Relaxed structures: amorphous Ti73Nb27 oxide

A learned potential made each cell by melting and quenching, and DFT then relaxed it at 0 K.

A cell of the glass, with its volume free (Nb8O66Ti23), relaxed in r2SCAN+rVV10:
97
Lattice="10.4539 0 0 0 10.4539 0 0 0 10.4539" pbc="T T T"
O 2.123 5.907 0.056
Ti 5.591 0.642 0.221
O 8.826 6.379 0.246
O 7.44 0.835 0.296
O 7.461 3.887 0.47
Ti 3.862 5.302 0.467
Ti 0.265 5.856 0.464
O 1.145 0.135 0.699
O 6.507 7.772 0.693
O 2.48 8.575 0.75
Ti 0.407 8.727 0.856
Nb 7.265 5.768 1.06
O 9.243 9.524 1.071
Ti 2.977 10.243 1.344
O 5.449 2.217 1.359
O 0.024 4.386 1.417
O 4.912 9.882 1.564
O 5.275 5.551 1.739
O 3.061 4.274 1.844
O 0.38 7.174 1.794
Nb 1.724 2.953 1.89
O 10.41 1.991 2.28
Ti 6.095 8.514 2.33
Ti 8.76 0.142 2.43
O 2.819 1.543 2.465
O 7.997 1.947 2.688
O 7.36 6.94 2.735
Ti 6.245 2.584 2.835
O 7.69 4.479 2.841
O 7.272 9.727 2.979
Nb 9.434 3.411 3.166
O 4.65 7.752 3.203
O 2.761 9.734 3.226
O 2.696 6.313 3.353
O 1.093 3.834 3.628
Ti 4.569 5.759 3.576
O 9.988 9.904 3.596
O 5.4 1.248 3.808
O 5.286 3.914 3.834
O 9.658 5.394 3.924
Ti 2.795 8.066 4.034
Ti 3.708 0.838 4.199
Ti 1.029 5.621 4.295
Nb 7.826 6.097 4.465
O 0.978 7.637 4.5
O 9.15 2.734 4.844
O 5.888 6.263 4.81
O 8.667 7.611 5.025
O 3.313 2.347 5.186
O 3.622 5.041 5.234
Nb 10.164 9.057 5.291
Ti 4.708 3.421 5.528
O 3.857 10.226 5.641
O 3.483 7.687 5.655
O 7.663 4.604 5.809
O 0.953 5.379 6.041
O 1.275 9.906 5.977
O 9.001 10.388 5.98
O 6.254 2.335 6.119
Ti 8.299 2.994 6.508
Nb 4.048 6.276 6.748
O 5.117 4.561 7.104
O 6.636 9.893 7.059
Ti 2.666 10.308 7.117
O 9.963 3.282 7.228
O 9.842 8.359 7.227
Ti 5.966 1.032 7.414
O 8.286 6.241 7.506
O 4.037 1.295 7.58
Ti 0.791 4.478 7.619
O 5.58 7.07 7.605
Ti 8.457 9.929 7.666
O 7.899 1.399 7.888
O 2.338 3.539 7.934
Ti 6.753 5.341 7.856
O 2.687 6.284 7.957
O 7.554 3.757 8.258
O 2.869 8.939 8.265
O 1.773 1.052 8.374
Ti 9.333 7.232 8.547
O 0.004 5.52 8.915
O 7.889 8.398 8.902
O 9.799 10.423 8.91
Nb 3.364 2.401 9.067
O 5.728 1.917 9.177
Ti 6.03 7.965 9.316
O 5.501 9.638 9.42
Ti 2.592 7.585 9.493
O 6.497 5.832 9.626
Ti 0.474 1.084 9.67
O 0.502 7.854 9.711
Nb 7.805 2.474 9.764
O 4.197 3.959 9.808
O 9.63 2.436 9.882
O 4.265 7.061 10.004
O 3.631 0.884 10.375
O 1.792 2.654 10.437

A cell of the glass, with its volume free (Nb8O66Ti23), relaxed in r2SCAN+rVV10:
97
Lattice="10.6059 0 0 0 10.6059 0 0 0 10.6059" pbc="T T T"
O 3.514 0.437 0.233
Ti 7.101 2.577 0.292
O 6.297 6.87 0.432
Nb 4.254 9.204 0.372
O 8.933 1.48 0.533
O 2.688 5.628 0.899
O 5.89 1.466 1.057
O 10.532 10.04 1.071
O 9 7.603 1.197
Ti 0.047 8.246 1.285
O 3.816 3.36 1.501
O 7.918 3.698 1.58
Ti 7.236 7.979 1.606
O 5.535 9.221 1.721
O 7.827 9.9 1.667
Ti 3.847 1.651 1.806
O 2.924 8.754 1.766
Ti 9.338 0.387 2.047
Nb 3.328 4.979 2.541
Ti 6.475 0.345 2.583
O 2.269 1.386 2.638
O 10.259 2.046 2.747
O 4.681 6.188 2.877
O 7.841 1.391 3.025
O 0.631 8.19 3.013
Nb 8.969 3.522 3.117
O 9.883 5.185 3.246
O 7.04 7.388 3.238
O 4.894 1.399 3.366
O 1.765 3.985 3.38
Ti 2.698 8.186 3.429
O 2.233 6.312 3.691
O 9.51 10.067 3.788
Ti 1.209 2.213 3.892
O 4.317 3.875 4.032
O 6.511 10.065 4.217
O 4.358 8.423 4.322
Ti 5.658 6.824 4.403
O 1.999 9.586 4.439
O 7.879 3.529 4.537
Ti 0.706 5.273 4.45
Ti 0.115 8.947 4.759
O 10.566 3.404 4.914
Nb 4.455 2.442 5.093
O 6.478 5.417 5.093
Ti 8.112 10.382 5.117
O 0.16 7.115 5.17
O 2.553 2.101 5.265
O 0.548 0.901 5.376
O 4.094 0.395 5.637
O 8.576 1.386 5.71
Ti 5.173 9.5 5.719
O 6.585 8.013 5.827
Ti 2.201 0.185 6.023
O 4.379 6.439 5.986
O 9.009 9.003 5.966
Ti 7.371 4.336 6.191
O 5.918 2.796 6.305
O 1.221 5.298 6.315
Ti 10.034 2.166 6.422
O 1.066 9.072 6.541
O 6.585 10.559 6.642
O 3.709 3.735 6.764
O 8.353 6.012 6.814
Ti 0.958 7.272 6.941
O 9.067 3.748 7.092
Ti 7.838 7.79 7.117
O 4.363 8.889 7.178
O 0.968 2.851 7.485
Ti 4.399 7.046 7.586
Ti 2.029 4.175 7.668
O 2.417 0.463 7.818
O 6.556 4.515 7.874
O 2.492 6.956 7.948
O 9.845 1.049 7.983
O 10.15 7.095 8.016
Nb 5.007 3.415 8.174
O 6.291 7.132 8.239
Nb 9.553 5.212 8.389
Nb 6.741 0.031 8.526
O 7.943 9.227 8.466
O 4.886 1.543 8.562
O 4.464 5.448 8.877
O 1.045 5.161 9.008
O 3.142 3.237 9.115
Ti 2.942 1.398 9.245
O 7.481 1.615 9.212
O 8.259 5.727 9.511
Nb 10.089 1.818 9.64
O 9.716 3.599 9.591
Ti 6.272 5.812 9.574
O 5.557 9.769 9.668
Ti 2.258 6.454 9.913
O 3.712 7.764 9.963
O 1.252 1.605 10.095
O 6.033 3.814 10.119
O 0.997 7.518 10.497

A cell of the glass, with its volume free (Nb8O66Ti23), relaxed in r2SCAN+rVV10:
97
Lattice="10.6323 0 0 0 10.6323 0 0 0 10.6323" pbc="T T T"
O 3.763 0.895 0.271
O 6.783 3.306 0.285
O 7.149 6.118 0.331
O 10.237 6.985 0.389
O 5.27 8.242 0.433
O 7.868 8.841 0.602
O 6.056 0.936 0.805
Ti 7.674 1.764 1.016
O 9.865 2.046 1.124
O 3.548 6.176 1.141
Nb 3.664 7.988 1.353
O 2.104 2.74 1.487
Ti 0.234 3.62 1.475
O 10.44 10.143 1.562
O 9.542 4.891 1.667
O 4.657 2.607 1.842
Nb 7.154 4.929 1.841
Nb 3.501 4.312 1.87
O 1.484 5.118 1.939
Ti 4.304 0.781 2.145
O 1.59 7.788 2.147
Nb 0.142 6.438 2.239
Ti 8.479 9.371 2.233
O 2.987 9.883 2.203
O 5.387 4.909 2.253
O 8.164 0.594 2.394
O 7.642 3.099 2.647
O 9.546 7.914 2.714
Ti 10.096 1.158 2.911
Ti 1.257 9.533 2.916
O 4.488 7.902 3.148
O 5.485 10.514 3.218
O 1.266 0.761 3.343
O 0.333 3.01 3.262
O 7.615 5.972 3.301
O 7.299 8.552 3.428
O 3.029 3.946 3.662
O 9.751 10.079 3.843
O 3.687 1.423 3.863
Ti 1.997 2.431 4.022
O 10.272 6.174 4.104
Ti 5.621 8.836 4.149
Ti 8.696 7.117 4.335
Ti 7.797 2.634 4.454
O 9.393 1.669 4.558
O 1.525 8.989 4.659
O 7.101 0.583 5.011
Ti 5.178 1.014 4.99
O 8.477 4.098 5.125
O 6.1 2.829 5.246
Ti 8.824 10.585 5.486
O 8.683 8.681 5.562
O 4.709 9.93 5.59
O 1.764 2.253 5.823
O 6.085 7.984 5.849
O 8.284 6.462 6.19
O 10.611 0.046 6.314
O 4.395 1.708 6.518
Nb 1.401 9.16 6.529
O 8.634 1.695 6.804
Ti 8.733 4.765 6.822
O 10.31 3.66 7.009
O 3.081 8.206 6.969
Ti 0.05 1.795 7.104
Ti 7.659 8.028 7.125
Ti 4.788 8.716 7.118
Ti 3.077 2.869 7.243
Ti 5.95 3.001 7.172
O 2.244 4.625 7.153
O 0.26 7.984 7.243
O 7.832 9.965 7.49
O 4.592 3.976 7.612
O 7.311 4.176 7.648
O 2.007 10.511 7.819
O 1.472 2.599 8.313
O 9.799 5.623 8.296
O 6.081 7.857 8.323
Ti 8.036 0.896 8.367
Nb 0.871 4.64 8.376
O 4.675 10.018 8.439
O 6.38 1.822 8.642
O 9.997 1.245 8.711
O 8.427 7.641 8.815
O 3.629 1.923 8.912
O 1.374 6.361 9.095
Nb 10.382 7.381 9.245
Nb 3.112 10.395 9.366
O 10.512 9.292 9.561
Ti 2.262 2.489 10.226
O 0.852 3.854 10.228
Ti 6.877 7.73 10.185
O 8.348 0.657 10.261
O 1.415 0.809 10.274
O 2.806 8.86 10.347
Ti 10.299 0.218 10.385
Ti 5.165 2.33 10.421
O 3.786 3.73 10.539
